Relaxed surfaces of Nb13N12Hg3 (P-6m2)

Miller indices refer to the conventional cell with roughly a = 3.0 Å, c = 44.8 Å. A slab's termination, or an adsorbate's site, needn't be the most stable one. Unless it was free, the lattice is the bulk crystal's, which may come from another functional.

A (0001) slab (3 Hg, 12 N and 13 Nb atoms), relaxed in RPBE with the first 24 atoms held:
28
Lattice="2.9896 0 0 -1.4948 2.5891 0 0 0 57.8406" pbc="T T F"
N 1.495 0.863 11.361
Nb 0 0 12.728
N 1.495 0.863 14.187
Nb 0 0 15.618
N 1.495 0.863 17.067
Nb 0 0 18.51
N 1.495 0.863 19.955
Nb 0 0 21.401
N 1.495 0.863 22.846
Nb 0 0 24.292
N 1.495 0.863 25.737
Nb 0 0 27.183
N 1.495 0.863 28.628
Nb 0 0 30.074
N 1.495 0.863 31.519
Nb 0 0 32.965
N 1.495 0.863 34.41
Nb 0 0 35.855
N 1.495 0.863 37.299
Nb 0 0 38.747
N 1.495 0.863 40.178
Nb 0 0 41.638
N 1.495 0.863 43.005
Nb 0 1.726 44.397
Hg 0 0 7.377
Nb 0 1.726 9.971
Hg 0 0 46.96
Hg 1.495 0.863 50.241

A (0001) slab with O added as an adsorbate (9 Hg, 36 N, 39 Nb and 1 O atoms), relaxed in RPBE with the first 78 atoms held:
85
Lattice="0 5.1781 0 -4.4844 2.5891 0 0 0 57.8406" pbc="T T F"
Hg -1.495 0.863 6.349
Hg -2.99 3.452 6.349
Hg 0 3.452 6.349
Hg 0 0 9.63
Hg -1.495 2.589 9.63
Hg -2.99 5.178 9.63
Nb -2.99 1.726 12.194
Nb 0 1.726 12.194
Nb -1.495 4.315 12.194
N -1.495 0.863 13.586
N -2.99 3.452 13.586
N 0 3.452 13.586
Nb 0 0 14.953
Nb -1.495 2.589 14.953
Nb -2.99 5.178 14.953
N -1.495 0.863 16.412
N -2.99 3.452 16.412
N 0 3.452 16.412
Nb 0 0 17.843
Nb -1.495 2.589 17.843
Nb -2.99 5.178 17.843
N -1.495 0.863 19.292
N -2.99 3.452 19.292
N 0 3.452 19.292
Nb 0 0 20.735
Nb -1.495 2.589 20.735
Nb -2.99 5.178 20.735
N -1.495 0.863 22.18
N -2.99 3.452 22.18
N 0 3.452 22.18
Nb 0 0 23.626
Nb -1.495 2.589 23.626
Nb -2.99 5.178 23.626
N -1.495 0.863 25.072
N -2.99 3.452 25.072
N 0 3.452 25.072
Nb 0 0 26.517
Nb -1.495 2.589 26.517
Nb -2.99 5.178 26.517
N -1.495 0.863 27.963
N -2.99 3.452 27.963
N 0 3.452 27.963
Nb 0 0 29.408
Nb -1.495 2.589 29.408
Nb -2.99 5.178 29.408
N -1.495 0.863 30.853
N -2.99 3.452 30.853
N 0 3.452 30.853
Nb 0 0 32.299
Nb -1.495 2.589 32.299
Nb -2.99 5.178 32.299
N -1.495 0.863 33.744
N -2.99 3.452 33.744
N 0 3.452 33.744
Nb 0 0 35.19
Nb -1.495 2.589 35.19
Nb -2.99 5.178 35.19
N -1.495 0.863 36.635
N -2.99 3.452 36.635
N 0 3.452 36.635
Nb 0 0 38.081
Nb -1.495 2.589 38.081
Nb -2.99 5.178 38.081
N -1.495 0.863 39.524
N -2.99 3.452 39.524
N 0 3.452 39.524
Nb 0 0 40.972
Nb -1.495 2.589 40.972
Nb -2.99 5.178 40.972
N -1.495 0.863 42.403
N -2.99 3.452 42.403
N 0 3.452 42.403
Nb 0 0 43.863
Nb -1.495 2.589 43.863
Nb -2.99 5.178 43.863
N -1.495 0.863 45.23
N -2.99 3.452 45.23
N 0 3.452 45.23
Nb -2.99 1.726 46.538
Nb 0 1.726 46.685
Nb -1.495 4.315 46.685
Hg -0.03 0.017 49.18
Hg -1.465 2.606 49.18
Hg -2.99 5.144 49.18
O -2.99 1.726 50.603

A (0001) slab with O added as an adsorbate (9 Hg, 36 N, 39 Nb and 1 O atoms), relaxed in RPBE with the first 78 atoms held:
85
Lattice="0 5.1781 0 -4.4844 2.5891 0 0 0 57.8406" pbc="T T F"
Hg -1.495 0.863 6.349
Hg -2.99 3.452 6.349
Hg 0 3.452 6.349
Hg 0 0 9.63
Hg -1.495 2.589 9.63
Hg -2.99 5.178 9.63
Nb -2.99 1.726 12.194
Nb 0 1.726 12.194
Nb -1.495 4.315 12.194
N -1.495 0.863 13.586
N -2.99 3.452 13.586
N 0 3.452 13.586
Nb 0 0 14.953
Nb -1.495 2.589 14.953
Nb -2.99 5.178 14.953
N -1.495 0.863 16.412
N -2.99 3.452 16.412
N 0 3.452 16.412
Nb 0 0 17.843
Nb -1.495 2.589 17.843
Nb -2.99 5.178 17.843
N -1.495 0.863 19.292
N -2.99 3.452 19.292
N 0 3.452 19.292
Nb 0 0 20.735
Nb -1.495 2.589 20.735
Nb -2.99 5.178 20.735
N -1.495 0.863 22.18
N -2.99 3.452 22.18
N 0 3.452 22.18
Nb 0 0 23.626
Nb -1.495 2.589 23.626
Nb -2.99 5.178 23.626
N -1.495 0.863 25.072
N -2.99 3.452 25.072
N 0 3.452 25.072
Nb 0 0 26.517
Nb -1.495 2.589 26.517
Nb -2.99 5.178 26.517
N -1.495 0.863 27.963
N -2.99 3.452 27.963
N 0 3.452 27.963
Nb 0 0 29.408
Nb -1.495 2.589 29.408
Nb -2.99 5.178 29.408
N -1.495 0.863 30.853
N -2.99 3.452 30.853
N 0 3.452 30.853
Nb 0 0 32.299
Nb -1.495 2.589 32.299
Nb -2.99 5.178 32.299
N -1.495 0.863 33.744
N -2.99 3.452 33.744
N 0 3.452 33.744
Nb 0 0 35.19
Nb -1.495 2.589 35.19
Nb -2.99 5.178 35.19
N -1.495 0.863 36.635
N -2.99 3.452 36.635
N 0 3.452 36.635
Nb 0 0 38.081
Nb -1.495 2.589 38.081
Nb -2.99 5.178 38.081
N -1.495 0.863 39.524
N -2.99 3.452 39.524
N 0 3.452 39.524
Nb 0 0 40.972
Nb -1.495 2.589 40.972
Nb -2.99 5.178 40.972
N -1.495 0.863 42.403
N -2.99 3.452 42.403
N 0 3.452 42.403
Nb 0 0 43.863
Nb -1.495 2.589 43.863
Nb -2.99 5.178 43.863
N -1.495 0.863 45.23
N -2.99 3.452 45.23
N 0 3.452 45.23
Nb -2.965 1.74 46.633
Nb 0 1.697 46.633
Nb -1.52 4.329 46.633
Hg -0.001 0.037 49.151
Hg -1.527 2.571 49.151
Hg -2.958 5.16 49.152
O -0.002 3.453 50.567

A (0001) slab with O added as an adsorbate (9 Hg, 36 N, 39 Nb and 1 O atoms), relaxed in RPBE with the first 81 atoms held:
85
Lattice="0 5.1781 0 -4.4844 2.5891 0 0 0 57.8406" pbc="T T F"
Hg 0 0 6.127
Hg -1.495 2.589 6.127
Hg -2.99 5.178 6.127
Nb -2.99 1.726 8.721
Nb 0 1.726 8.721
Nb -1.495 4.315 8.721
N -1.495 0.863 10.111
N -2.99 3.452 10.111
N 0 3.452 10.111
Nb 0 0 11.478
Nb -1.495 2.589 11.478
Nb -2.99 5.178 11.478
N -1.495 0.863 12.937
N -2.99 3.452 12.937
N 0 3.452 12.937
Nb 0 0 14.368
Nb -1.495 2.589 14.368
Nb -2.99 5.178 14.368
N -1.495 0.863 15.817
N -2.99 3.452 15.817
N 0 3.452 15.817
Nb 0 0 17.26
Nb -1.495 2.589 17.26
Nb -2.99 5.178 17.26
N -1.495 0.863 18.705
N -2.99 3.452 18.705
N 0 3.452 18.705
Nb 0 0 20.151
Nb -1.495 2.589 20.151
Nb -2.99 5.178 20.151
N -1.495 0.863 21.596
N -2.99 3.452 21.596
N 0 3.452 21.596
Nb 0 0 23.042
Nb -1.495 2.589 23.042
Nb -2.99 5.178 23.042
N -1.495 0.863 24.487
N -2.99 3.452 24.487
N 0 3.452 24.487
Nb 0 0 25.933
Nb -1.495 2.589 25.933
Nb -2.99 5.178 25.933
N -1.495 0.863 27.378
N -2.99 3.452 27.378
N 0 3.452 27.378
Nb 0 0 28.824
Nb -1.495 2.589 28.824
Nb -2.99 5.178 28.824
N -1.495 0.863 30.269
N -2.99 3.452 30.269
N 0 3.452 30.269
Nb 0 0 31.715
Nb -1.495 2.589 31.715
Nb -2.99 5.178 31.715
N -1.495 0.863 33.16
N -2.99 3.452 33.16
N 0 3.452 33.16
Nb 0 0 34.605
Nb -1.495 2.589 34.605
Nb -2.99 5.178 34.605
N -1.495 0.863 36.049
N -2.99 3.452 36.049
N 0 3.452 36.049
Nb 0 0 37.497
Nb -1.495 2.589 37.497
Nb -2.99 5.178 37.497
N -1.495 0.863 38.928
N -2.99 3.452 38.928
N 0 3.452 38.928
Nb 0 0 40.388
Nb -1.495 2.589 40.388
Nb -2.99 5.178 40.388
N -1.495 0.863 41.755
N -2.99 3.452 41.755
N 0 3.452 41.755
Nb -2.99 1.726 43.147
Nb 0 1.726 43.147
Nb -1.495 4.315 43.147
Hg 0 0 45.71
Hg -1.495 2.589 45.71
Hg -2.99 5.178 45.71
Hg -3.17 3.556 49.108
Hg -1.495 5.833 49.108
Hg -4.304 6.145 49.108
O -1.495 2.589 50.196

A (0001) slab (9 Hg, 36 N and 39 Nb atoms), relaxed in RPBE with the first 78 atoms held:
84
Lattice="0 5.1781 0 -4.4844 2.5891 0 0 0 57.8406" pbc="T T F"
Hg -1.495 0.863 6.349
Hg -2.99 3.452 6.349
Hg 0 3.452 6.349
Hg 0 0 9.63
Hg -1.495 2.589 9.63
Hg -2.99 5.178 9.63
Nb -2.99 1.726 12.194
Nb 0 1.726 12.194
Nb -1.495 4.315 12.194
N -1.495 0.863 13.586
N -2.99 3.452 13.586
N 0 3.452 13.586
Nb 0 0 14.953
Nb -1.495 2.589 14.953
Nb -2.99 5.178 14.953
N -1.495 0.863 16.412
N -2.99 3.452 16.412
N 0 3.452 16.412
Nb 0 0 17.843
Nb -1.495 2.589 17.843
Nb -2.99 5.178 17.843
N -1.495 0.863 19.292
N -2.99 3.452 19.292
N 0 3.452 19.292
Nb 0 0 20.735
Nb -1.495 2.589 20.735
Nb -2.99 5.178 20.735
N -1.495 0.863 22.18
N -2.99 3.452 22.18
N 0 3.452 22.18
Nb 0 0 23.626
Nb -1.495 2.589 23.626
Nb -2.99 5.178 23.626
N -1.495 0.863 25.072
N -2.99 3.452 25.072
N 0 3.452 25.072
Nb 0 0 26.517
Nb -1.495 2.589 26.517
Nb -2.99 5.178 26.517
N -1.495 0.863 27.963
N -2.99 3.452 27.963
N 0 3.452 27.963
Nb 0 0 29.408
Nb -1.495 2.589 29.408
Nb -2.99 5.178 29.408
N -1.495 0.863 30.853
N -2.99 3.452 30.853
N 0 3.452 30.853
Nb 0 0 32.299
Nb -1.495 2.589 32.299
Nb -2.99 5.178 32.299
N -1.495 0.863 33.744
N -2.99 3.452 33.744
N 0 3.452 33.744
Nb 0 0 35.19
Nb -1.495 2.589 35.19
Nb -2.99 5.178 35.19
N -1.495 0.863 36.635
N -2.99 3.452 36.635
N 0 3.452 36.635
Nb 0 0 38.081
Nb -1.495 2.589 38.081
Nb -2.99 5.178 38.081
N -1.495 0.863 39.524
N -2.99 3.452 39.524
N 0 3.452 39.524
Nb 0 0 40.972
Nb -1.495 2.589 40.972
Nb -2.99 5.178 40.972
N -1.495 0.863 42.403
N -2.99 3.452 42.403
N 0 3.452 42.403
Nb 0 0 43.863
Nb -1.495 2.589 43.863
Nb -2.99 5.178 43.863
N -1.495 0.863 45.23
N -2.99 3.452 45.23
N 0 3.452 45.23
Nb -2.99 1.726 46.62
Nb 0 1.726 46.619
Nb -1.495 4.315 46.619
Hg -0.001 0.001 49.217
Hg -1.494 2.59 49.217
Hg -2.99 5.177 49.217

A (0001) slab (3 Hg, 12 N and 13 Nb atoms), relaxed in r2SCAN with the first 23 atoms held:
28
Lattice="2.9673 0 0 -1.4837 2.5698 0 0 0 56.8596" pbc="T T F"
Nb 0 1.713 12.721
N 1.484 0.857 14.123
Nb 0 0 15.489
N 1.484 0.857 16.936
Nb 0 0 18.36
N 1.484 0.857 19.799
Nb 0 0 21.232
N 1.484 0.857 22.668
Nb 0 0 24.104
N 1.484 0.857 25.539
Nb 0 0 26.976
N 1.484 0.857 28.411
Nb 0 0 29.848
N 1.484 0.857 31.284
Nb 0 0 32.719
N 1.484 0.857 34.156
Nb 0 0 35.591
N 1.484 0.857 37.027
Nb 0 0 38.463
N 1.484 0.857 39.896
Nb 0 0 41.336
N 1.484 0.857 42.759
Nb 0 0 44.207
Hg 1.484 0.857 7.175
Hg 0 0 10.209
N 1.484 0.857 45.568
Nb 0 1.713 46.962
Hg 0 0 49.502

A (0001) slab (6 Hg, 24 N and 26 Nb atoms), relaxed in r2SCAN with the first 50 atoms held:
56
Lattice="2.9673 0 0 0 5.1396 0 0 0 59.6952" pbc="T T F"
Nb 0 1.713 12.721
Nb 1.484 4.283 12.721
N 1.484 0.857 14.123
N 0 3.426 14.123
Nb 0 0 15.489
Nb 1.484 2.57 15.489
N 1.484 0.857 16.936
N 0 3.426 16.936
Nb 0 0 18.36
Nb 1.484 2.57 18.36
N 1.484 0.857 19.799
N 0 3.426 19.799
Nb 0 0 21.232
Nb 1.484 2.57 21.232
N 1.484 0.857 22.668
N 0 3.426 22.668
Nb 0 0 24.104
Nb 1.484 2.57 24.104
N 1.484 0.857 25.539
N 0 3.426 25.539
Nb 0 0 26.976
Nb 1.484 2.57 26.976
N 1.484 0.857 28.411
N 0 3.426 28.411
Nb 0 0 29.848
Nb 1.484 2.57 29.848
N 1.484 0.857 31.284
N 0 3.426 31.284
Nb 0 0 32.719
Nb 1.484 2.57 32.719
N 1.484 0.857 34.156
N 0 3.426 34.156
Nb 0 0 35.591
Nb 1.484 2.57 35.591
N 1.484 0.857 37.027
N 0 3.426 37.027
Nb 0 0 38.463
Nb 1.484 2.57 38.463
N 1.484 0.857 39.896
N 0 3.426 39.896
Nb 0 0 41.336
Nb 1.484 2.57 41.336
N 1.484 0.857 42.759
N 0 3.426 42.759
Nb 0 0 44.207
Nb 1.484 2.57 44.207
N 1.484 0.857 45.572
N 0 3.426 45.572
Nb 0 1.713 46.974
Nb 1.484 4.283 46.974
Hg 1.484 2.698 7.212
Hg 0 0.032 10.187
Hg 1.484 2.599 10.203
Hg 0 0.029 49.493
Hg 1.484 2.602 49.508
Hg 0 0.128 52.483
